Relaxed structures: P-3m1 Ge2As2Te5(0001) on P-3m1 La2O2S(0001)

1 cell of Ge2As2Te5(0001) on 1 of La2O2S(0001), with [2-1-10] along [11-20]; the film is strained by −1.7% and −1.7% in the plane and +1.9% along its normal. The learned potential PET-MAD placed the film on the substrate, for up to three pairs of terminations. DFT then relaxed up to 6 Å on each side of the interface, with the rest of the substrate held and the rest of the film rigid, and the same atoms of each slab alone.

The interface (4 As, 4 Ge, 6 La, 6 O, 3 S and 10 Te atoms), relaxed in r2SCAN+rVV10:
33
Lattice="4.0424 0 0 -2.0212 3.5008 0 0 0 67.2" pbc="T T F"
O -0.005 2.33 7.279
La 2.015 1.164 7.848
S 4.037 0.001 9.815
La -0.007 2.331 11.772
O 2.021 1.167 12.404
O 0 2.334 14.185
La 2.021 1.167 14.819
S 0 0 16.76
La 0 2.334 18.701
O 2.021 1.167 19.336
O 0 2.334 21.116
La 2.02 1.167 21.749
S 4.04 0 23.686
La -0.003 2.333 25.625
O 2.018 1.167 26.161
Te 4.029 0.019 28.854
As 1.996 1.186 30.424
Te -0.009 2.351 32.288
Ge 4.017 0.023 34.027
Te 1.996 1.193 35.827
Ge -0.024 2.357 37.627
Te 4.018 0.027 39.356
As 1.999 1.192 41.247
Te -0.023 2.361 42.818
Te 4.016 0.024 46.038
As 1.995 1.189 47.608
Te -0.026 2.359 49.499
Ge 4.017 0.023 51.229
Te 1.996 1.193 53.028
Ge -0.024 2.357 54.828
Te 4.021 0.028 56.554
As 2 1.192 58.405
Te -0.023 2.362 60.003

The strained slab of P-3m1 Ge2As2Te5(0001) alone (4 As, 4 Ge and 10 Te atoms), relaxed in r2SCAN+rVV10:
18
Lattice="4.0424 0 0 -2.0212 3.5008 0 0 0 44.8" pbc="T T F"
Te 4.026 0.018 6.827
As 1.99 1.189 8.387
Te -0.011 2.349 10.26
Ge 4.018 0.019 11.998
Te 1.997 1.19 13.797
Ge -0.023 2.354 15.597
Te 4.019 0.024 17.327
As 2 1.188 19.218
Te -0.022 2.358 20.788
Te 4.016 0.021 24.009
As 1.996 1.186 25.579
Te -0.025 2.356 27.47
Ge 4.018 0.019 29.199
Te 1.997 1.19 30.999
Ge -0.023 2.354 32.799
Te 4.022 0.025 34.525
As 2.001 1.189 36.376
Te -0.023 2.359 37.974
